Relaxed structures: F-43m ZnS(110) on P-4m2 Ga2AsP(100) [zincblende (110)]

1 cell of ZnS(110) on 1 of Ga2AsP(100), with [1-10] along [010]; the film is strained by +3.5% and +3.0% in the plane and −2.1% along its normal. The learned potential PET-MAD placed the film on the substrate, for up to three pairs of terminations. DFT then relaxed up to 6 Å on each side of the interface, with the rest of the substrate held and the rest of the film rigid, and the same atoms of each slab alone.

The strained slab of F-43m ZnS(110) alone (10 S and 10 Zn atoms), relaxed in r2SCAN+rVV10:
20
Lattice="3.9122 0 0 0 5.5611 0 0 0 30.24" pbc="T T F"
S 3.885 0.222 6.688
Zn 1.928 4.762 7.22
Zn 3.887 1.599 8.55
S 1.93 2.943 8.621
S 3.886 0.174 10.463
Zn 1.93 4.381 10.5
Zn 3.885 1.588 12.333
S 1.928 2.936 12.332
S 3.884 0.155 14.19
Zn 1.929 4.369 14.191
Zn 3.885 1.588 16.048
S 1.928 2.936 16.048
S 3.884 0.155 17.906
Zn 1.929 4.369 17.906
Zn 3.886 1.599 19.738
S 1.928 2.953 19.776
S 3.883 0.161 21.619
Zn 1.929 4.378 21.688
Zn 3.88 1.977 23.022
S 1.925 3.002 23.552

The interface (6 As, 12 Ga, 6 P, 10 S and 10 Zn atoms), relaxed in r2SCAN+rVV10:
44
Lattice="3.9122 0 0 0 5.5611 0 0 0 53.76" pbc="T T F"
P 1.956 2.947 6.683
Ga 3.911 1.808 7.224
Ga 1.962 4.116 8.751
As 0.005 5.553 8.794
Ga 0.002 1.444 10.765
P 1.958 2.796 10.751
As 0 0 12.712
Ga 1.956 4.122 12.712
Ga 0 1.439 14.668
P 1.956 2.781 14.668
As 0 0 16.624
Ga 1.956 4.122 16.624
Ga 0 1.439 18.581
P 1.956 2.781 18.581
As 0 0 20.537
Ga 1.956 4.122 20.537
Ga 0 1.439 22.493
P 1.956 2.781 22.493
As 3.91 0.002 24.448
Ga 1.954 4.126 24.445
Ga 3.908 1.427 26.414
P 1.952 2.774 26.401
Ga 1.951 4.2 28.284
As 3.908 0.049 28.404
Zn 3.905 1.542 30.295
S 1.949 2.915 30.287
Zn 1.947 4.383 32.141
S 3.903 0.152 32.184
Zn 3.902 1.597 34.022
S 1.946 2.936 33.999
S 3.901 0.151 35.866
Zn 1.946 4.364 35.867
Zn 3.902 1.584 37.725
S 1.945 2.932 37.724
S 3.901 0.151 39.582
Zn 1.946 4.364 39.583
Zn 3.902 1.584 41.44
S 1.945 2.932 41.44
S 3.901 0.168 43.31
Zn 1.946 4.375 43.272
Zn 3.902 1.593 45.222
S 1.944 2.937 45.153
Zn 1.941 4.753 46.556
S 3.898 0.218 47.086
